Relaxed structures: I41/amd YSi2(103) on Fm-3m CoSi2(111)

4 cells of YSi2(103) on 13 of CoSi2(111), with [31-1] along [2-31]; the film is strained by +3.9% and +2.7% in the plane and −2.9% along its normal. The learned potential PET-MAD placed the film on the substrate, for up to three pairs of terminations. DFT then relaxed up to 6 Å on each side of the interface, with the rest of the substrate held and the rest of the film rigid, and the same atoms of each slab alone.

The interface (52 Co, 168 Si and 32 Y atoms), relaxed in r2SCAN+rVV10:
252
Lattice="-1.8766 9.7513 0 -15.0131 -6.5009 0 0 0 36" pbc="T T F"
Si -15.018 -4.333 6.516
Si -11.265 -4.333 6.516
Si -13.142 -1.083 6.516
Si -9.389 -1.083 6.516
Si -5.635 -1.083 6.516
Si -15.019 2.168 6.516
Si -11.265 2.168 6.516
Si -7.512 2.168 6.516
Si -3.759 2.168 6.516
Si -9.389 5.418 6.516
Si -5.635 5.418 6.516
Si -1.882 5.418 6.516
Si -3.759 8.669 6.516
Co -13.141 -3.252 7.133
Co -9.387 -3.252 7.133
Co -15.017 -0.002 7.133
Co -11.264 -0.002 7.133
Co -7.511 -0.002 7.133
Co -3.757 -0.002 7.133
Co -0.004 -0.002 7.133
Co -13.141 3.248 7.133
Co -9.387 3.248 7.133
Co -5.634 3.248 7.133
Co -1.881 3.248 7.133
Co -7.511 6.499 7.133
Co -3.757 6.499 7.133
Si -13.14 -5.418 7.91
Si -15.017 -2.167 7.91
Si -11.264 -2.167 7.91
Si -7.51 -2.167 7.91
Si -13.14 1.083 7.91
Si -9.387 1.083 7.91
Si -5.634 1.083 7.91
Si -1.881 1.083 7.91
Si -11.264 4.333 7.91
Si -7.51 4.333 7.91
Si -3.757 4.333 7.91
Si -5.634 7.584 7.91
Si -1.881 7.584 7.91
Si -13.139 -3.249 9.434
Si -9.386 -3.249 9.434
Si -15.016 0.001 9.434
Si -11.263 0.001 9.434
Si -7.509 0.001 9.434
Si -3.756 0.002 9.434
Si -0.003 0.001 9.434
Si -13.139 3.252 9.434
Si -9.386 3.252 9.434
Si -5.633 3.252 9.434
Si -1.879 3.252 9.434
Si -7.509 6.502 9.434
Si -3.756 6.502 9.434
Co -13.143 -5.417 10.207
Co -15.02 -2.167 10.207
Co -11.266 -2.167 10.207
Co -7.513 -2.167 10.207
Co -13.143 1.084 10.207
Co -9.39 1.084 10.207
Co -5.637 1.084 10.207
Co -1.883 1.084 10.207
Co -11.266 4.334 10.207
Co -7.513 4.334 10.207
Co -3.76 4.334 10.207
Co -5.637 7.585 10.207
Co -1.883 7.585 10.207
Si -15.017 -4.333 10.974
Si -11.263 -4.333 10.974
Si -13.14 -1.083 10.974
Si -9.387 -1.083 10.974
Si -5.633 -1.083 10.974
Si -15.017 2.168 10.974
Si -11.263 2.168 10.974
Si -7.51 2.168 10.974
Si -3.757 2.168 10.974
Si -9.387 5.418 10.974
Si -5.633 5.418 10.974
Si -1.88 5.418 10.974
Si -3.757 8.669 10.974
Si -13.144 -5.41 12.506
Si -14.982 -2.173 12.511
Si -11.255 -2.166 12.502
Si -7.511 -2.161 12.501
Si -13.143 1.099 12.52
Si -9.406 1.085 12.508
Si -5.62 1.073 12.5
Si -1.849 1.087 12.496
Si -11.257 4.319 12.507
Si -7.519 4.315 12.496
Si -3.744 4.347 12.492
Si -5.629 7.614 12.5
Si -1.86 7.591 12.51
Co -3.71 2.175 13.234
Co -5.648 5.44 13.211
Co -15.003 -4.341 13.331
Co -11.264 -4.347 13.282
Co -13.104 -1.064 13.315
Co -9.388 -1.068 13.287
Co -5.636 -1.081 13.29
Co -7.521 2.143 13.256
Co -15.015 2.201 13.318
Co -11.272 2.165 13.328
Co -9.369 5.408 13.264
Co -1.851 5.406 13.262
Co -3.736 8.689 13.267
Si -5.62 3.251 13.892
Si -13.123 -3.232 14.028
Si -9.371 -3.244 13.96
Si -15.001 0.014 14.014
Si -3.753 0.014 14.024
Si -7.503 6.516 14.034
Si -3.75 6.506 13.953
Si -11.233 0.007 14.115
Si -7.504 -0.01 14.068
Si -0.006 0.008 14.102
Si -9.371 3.24 14.057
Si -13.134 3.256 14.098
Si -1.857 3.252 14.065
Si -5.648 5.422 15.444
Si -11.261 -4.346 15.532
Si -7.476 2.109 15.523
Si -3.695 2.15 15.475
Si -9.332 5.424 15.515
Si -1.869 5.393 15.515
Si -3.764 8.678 15.512
Si -15.052 -4.321 15.613
Si -9.362 -1.084 15.559
Si -5.618 -1.095 15.565
Si -13.099 -1.027 15.604
Si -15.026 2.215 15.597
Si -11.245 2.157 15.604
Co -5.551 3.203 16.121
Co -9.352 -3.276 16.231
Co -3.799 6.45 16.211
Co -13.123 -3.217 16.305
Co -3.78 0.046 16.332
Co -15.043 0.059 16.296
Co -7.503 -0.027 16.411
Co -9.351 3.244 16.39
Co -7.482 6.46 16.419
Co -1.873 3.229 16.504
Co -13.119 3.268 16.517
Co -11.159 0.042 16.562
Co -0.069 -0.012 16.555
Si -7.396 4.246 16.782
Si -3.767 4.358 16.848
Si -13.223 -5.378 16.948
Si -11.171 4.366 16.948
Si -1.98 7.443 16.947
Si -11.227 -2.211 17.03
Si -15.004 -2.093 16.951
Si -13.167 1.028 17.038
Si -5.528 7.653 16.982
Si -7.496 -2.176 17.051
Si -9.257 1.14 17.133
Si -5.623 1.107 17.05
Si -1.998 1.07 17.124
Si -9.276 -3.34 18.421
Si -5.465 3.489 18.356
Si -2.959 8.972 18.501
Si -13.453 4.358 18.555
Si -7.2 7.267 18.552
Si -2.712 3.07 18.747
Si -10.458 -0.531 18.77
Y -11.411 2.336 19.008
Si -14.117 -2.019 19.146
Y -15.226 1.077 19.241
Y -4.012 6.198 19.258
Si -6.365 1.537 19.37
Y -7.942 4.422 19.47
Y -3.771 -0.033 19.592
Si -8.754 1.386 19.74
Y -14.859 -4.884 19.831
Si -12.626 -0.286 19.785
Si -1.342 4.699 19.883
Y -7.627 -1.38 19.953
Y -11.476 -3.018 20.12
Si -10.553 5.33 20.504
Si -14.049 3.485 20.642
Si -6.577 6.734 20.735
Si -2.774 8.554 20.744
Si -9.562 3.022 21.342
Si -5.615 4.548 21.312
Si -13.16 1.381 21.351
Si -1.943 6.38 21.377
Si -12.95 -4.521 22.14
Si -9.231 -2.788 22.143
Si -5.45 -1.209 22.099
Y -10.451 0.155 22.092
Si -1.723 0.52 22.085
Y -2.944 3.432 22.11
Y -14.252 -1.471 22.194
Y -6.753 1.818 22.212
Si -15.198 -4.364 22.837
Si -3.989 0.554 22.77
Si -11.487 -2.781 22.939
Si -7.684 -1.134 22.897
Y -15.791 2.376 22.9
Y -12.052 4.008 22.859
Y -8.335 5.614 22.885
Y -4.55 7.267 22.878
Si -13.081 1.124 23.657
Si -9.328 2.75 23.657
Si -5.575 4.375 23.657
Si -1.821 6 23.657
Si -12.19 -0.988 24.315
Si -8.437 0.637 24.315
Si -4.684 2.262 24.315
Si -0.93 3.887 24.315
Y -13.165 -3.929 25.066
Y -9.411 -2.304 25.066
Y -5.658 -0.679 25.066
Y -1.905 0.946 25.066
Si -13.78 2.827 25.127
Si -10.026 4.452 25.127
Si -6.273 6.077 25.127
Si -2.52 7.702 25.127
Y -14.784 -0.094 25.826
Y -11.031 1.531 25.826
Si -16.033 2.897 25.803
Y -7.278 3.156 25.826
Si -12.28 4.522 25.803
Y -3.525 4.782 25.826
Si -8.527 6.147 25.803
Si -4.773 7.772 25.803
Si -12.013 -1.393 26.582
Si -8.26 0.232 26.582
Si -4.507 1.857 26.582
Si -0.754 3.482 26.582
Si -14.859 -5.174 27.279
Si -11.106 -3.549 27.279
Si -7.352 -1.923 27.279
Si -3.599 -0.298 27.279
Y -13.976 3.333 28.142
Y -10.223 4.958 28.142
Y -6.469 6.584 28.142
Y -2.716 8.209 28.142
Si -12.703 0.211 28.198
Si -8.95 1.836 28.198
Si -5.197 3.461 28.198
Si -1.444 5.086 28.198
Y -13.652 -2.777 28.693
Y -9.899 -1.151 28.693
Y -6.146 0.474 28.693
Y -2.392 2.099 28.693
Si -14.978 0.327 28.919
Si -11.225 1.952 28.919
Si -7.472 3.577 28.919
Si -3.719 5.202 28.919
Si -14.719 -5.473 29.537
Si -10.966 -3.847 29.537
Si -7.212 -2.222 29.537
Si -3.459 -0.597 29.537

The strained slab of I41/amd YSi2(103) alone (64 Si and 32 Y atoms), relaxed in r2SCAN+rVV10:
96
Lattice="-1.8766 9.7513 0 -15.0131 -6.5009 0 0 0 25.6" pbc="T T F"
Si -14.237 3.831 7.264
Si -10.484 5.457 7.264
Si -6.731 7.082 7.264
Si -2.977 8.707 7.264
Si -13.976 -1.98 7.864
Si -10.223 -0.354 7.863
Si -6.469 1.271 7.863
Si -2.716 2.896 7.863
Y -15.291 1.103 8.107
Y -11.538 2.729 8.107
Y -7.785 4.354 8.107
Y -4.032 5.979 8.107
Si -12.509 -0.209 8.507
Si -8.756 1.416 8.507
Si -5.003 3.042 8.507
Si -1.25 4.667 8.507
Y -14.969 -4.986 8.689
Y -11.216 -3.361 8.689
Y -7.463 -1.736 8.689
Y -3.71 -0.11 8.689
Si -14.088 3.503 9.511
Si -10.335 5.128 9.511
Si -6.581 6.754 9.511
Si -2.828 8.379 9.511
Si -13.172 1.345 10.184
Si -9.419 2.971 10.184
Si -5.666 4.596 10.184
Si -1.912 6.221 10.184
Si -12.937 -4.532 10.958
Si -9.184 -2.907 10.957
Y -14.191 -1.518 10.958
Si -5.43 -1.282 10.957
Y -10.438 0.107 10.958
Si -1.677 0.343 10.957
Y -6.684 1.732 10.958
Y -2.931 3.358 10.958
Si -15.194 -4.447 11.655
Si -11.44 -2.822 11.655
Si -7.687 -1.197 11.655
Si -3.934 0.428 11.655
Y -15.781 2.283 11.726
Y -12.028 3.908 11.726
Y -8.274 5.533 11.726
Y -4.521 7.158 11.726
Si -13.046 1.045 12.482
Si -9.293 2.67 12.482
Si -5.539 4.295 12.482
Si -1.786 5.92 12.482
Si -12.155 -1.068 13.14
Si -8.402 0.557 13.14
Si -4.648 2.182 13.14
Si -0.895 3.808 13.14
Y -13.13 -4.009 13.891
Y -9.376 -2.384 13.891
Y -5.623 -0.759 13.891
Y -1.87 0.867 13.891
Si -13.744 2.747 13.952
Si -9.991 4.372 13.952
Si -6.238 5.997 13.952
Si -2.485 7.623 13.952
Si -15.998 2.817 14.628
Si -12.245 4.442 14.628
Si -8.491 6.067 14.628
Si -4.738 7.693 14.628
Y -14.749 -0.174 14.651
Y -10.996 1.451 14.651
Y -7.243 3.076 14.651
Y -3.489 4.702 14.651
Si -11.978 -1.473 15.408
Si -8.225 0.152 15.408
Si -4.472 1.777 15.408
Si -0.718 3.403 15.408
Si -14.824 -5.254 16.104
Si -11.07 -3.628 16.104
Si -7.317 -2.003 16.104
Si -3.564 -0.378 16.104
Si -12.668 0.131 17.023
Si -8.915 1.756 17.023
Y -13.941 3.253 16.967
Si -5.162 3.381 17.023
Y -10.187 4.879 16.967
Si -1.408 5.007 17.023
Y -6.434 6.504 16.967
Y -2.681 8.129 16.967
Y -13.617 -2.856 17.518
Y -9.864 -1.231 17.518
Y -6.11 0.394 17.518
Y -2.357 2.019 17.518
Si -14.943 0.247 17.744
Si -11.19 1.872 17.744
Si -7.437 3.498 17.744
Si -3.683 5.123 17.744
Si -14.684 -5.552 18.362
Si -10.931 -3.927 18.362
Si -7.177 -2.302 18.362
Si -3.424 -0.677 18.362
